Relaxed surfaces of Al3Fe4 (I4/mmm)

Miller indices refer to the conventional cell with roughly a = 2.9 Å, c = 20.2 Å. A slab's termination, or an adsorbate's site, needn't be the most stable one. Unless it was free, the lattice is the bulk crystal's, which may come from another functional.

A (110) slab (60 Al and 80 Fe atoms), relaxed in RPBE with the first 84 atoms held:
140
Lattice="8.3233 0 0 0 20.06 0 0 0 22.4633" pbc="T T F"
Al 0 0 5.587
Al 4.162 0 5.587
Al 0 2.946 5.606
Al 4.162 2.946 5.606
Al 2.081 7.084 5.606
Al 6.242 7.084 5.606
Al 2.081 10.03 5.587
Al 6.242 10.03 5.587
Al 2.081 12.976 5.606
Al 6.242 12.976 5.606
Al 0 17.114 5.606
Al 4.162 17.114 5.606
Fe 2.081 4.359 5.808
Fe 6.242 4.359 5.808
Fe 0 5.671 5.808
Fe 4.162 5.671 5.808
Fe 0 14.389 5.808
Fe 4.162 14.389 5.808
Fe 2.081 15.701 5.808
Fe 6.242 15.701 5.808
Fe 2.081 1.444 5.995
Fe 6.242 1.444 5.995
Fe 0 8.586 5.995
Fe 4.162 8.586 5.995
Fe 0 11.474 5.995
Fe 4.162 11.474 5.995
Fe 2.081 18.616 5.995
Fe 6.242 18.616 5.995
Fe 0 1.485 7.733
Fe 4.162 1.485 7.733
Fe 2.081 8.545 7.733
Fe 6.242 8.545 7.733
Fe 2.081 11.515 7.733
Fe 6.242 11.515 7.733
Fe 0 18.575 7.733
Fe 4.162 18.575 7.733
Fe 0 4.375 7.857
Fe 4.162 4.375 7.857
Fe 2.081 5.655 7.857
Fe 6.242 5.655 7.857
Fe 2.081 14.405 7.857
Fe 6.242 14.405 7.857
Fe 0 15.685 7.857
Fe 4.162 15.685 7.857
Al 2.081 0 8.041
Al 6.242 0 8.041
Al 2.081 2.938 7.966
Al 6.242 2.938 7.966
Al 0 7.092 7.966
Al 4.162 7.092 7.966
Al 0 10.03 8.041
Al 4.162 10.03 8.041
Al 0 12.968 7.966
Al 4.162 12.968 7.966
Al 2.081 17.122 7.966
Al 6.242 17.122 7.966
Al 0 0 9.982
Al 4.162 0 9.982
Fe 2.081 1.473 9.982
Fe 6.242 1.473 9.982
Al 0 2.854 9.982
Al 4.162 2.854 9.982
Fe 2.081 4.411 9.982
Fe 6.242 4.411 9.982
Fe 0 5.619 9.982
Fe 4.162 5.619 9.982
Al 2.081 7.176 9.982
Al 6.242 7.176 9.982
Fe 0 8.557 9.982
Fe 4.162 8.557 9.982
Al 2.081 10.03 9.982
Al 6.242 10.03 9.982
Fe 0 11.503 9.982
Fe 4.162 11.503 9.982
Al 2.081 12.884 9.982
Al 6.242 12.884 9.982
Fe 0 14.441 9.982
Fe 4.162 14.441 9.982
Fe 2.081 15.649 9.982
Fe 6.242 15.649 9.982
Al 0 17.206 9.982
Al 4.162 17.206 9.982
Fe 2.081 18.587 9.982
Fe 6.242 18.587 9.982
Al 2.082 0 11.963
Al 6.243 0 11.963
Al 2.083 2.904 12.011
Al 6.246 2.905 12.011
Al 0.003 7.125 12.01
Al 4.164 7.126 12.01
Al 0.001 10.03 11.963
Al 4.162 10.03 11.964
Al 0.004 12.935 12.01
Al 4.166 12.935 12.01
Al 2.085 17.155 12.011
Al 6.247 17.155 12.009
Fe 0.001 4.373 12.111
Fe 4.163 4.374 12.11
Fe 2.082 5.658 12.112
Fe 6.243 5.658 12.111
Fe 2.084 14.403 12.111
Fe 6.245 14.403 12.11
Fe 0.004 15.687 12.111
Fe 4.165 15.687 12.111
Fe 0.01 1.474 12.182
Fe 4.173 1.477 12.182
Fe 2.091 8.554 12.183
Fe 6.253 8.554 12.182
Fe 2.091 11.506 12.182
Fe 6.253 11.505 12.182
Fe 0.01 18.586 12.182
Fe 4.174 18.582 12.181
Fe 1.57 1.445 14.013
Fe 5.733 1.445 14.011
Fe 3.652 8.581 14.012
Fe 7.815 8.582 14.012
Fe 3.652 11.479 14.011
Fe 7.814 11.479 14.011
Fe 1.57 18.615 14.013
Fe 5.734 18.61 14.01
Fe 1.59 4.37 14.164
Fe 5.751 4.372 14.162
Fe 3.671 5.662 14.162
Fe 7.832 5.663 14.161
Fe 3.67 14.399 14.162
Fe 7.832 14.4 14.162
Fe 1.589 15.69 14.164
Fe 5.75 15.691 14.161
Al 3.667 -0.001 14.306
Al 7.831 -0.001 14.308
Al 3.674 2.926 14.35
Al 7.834 2.927 14.346
Al 1.592 7.104 14.35
Al 1.587 10.031 14.307
Al 5.749 10.03 14.307
Al 5.754 12.957 14.349
Al 3.673 17.134 14.349
Al 7.835 17.132 14.349
Al 5.754 7.104 14.35
Al 1.592 12.957 14.35
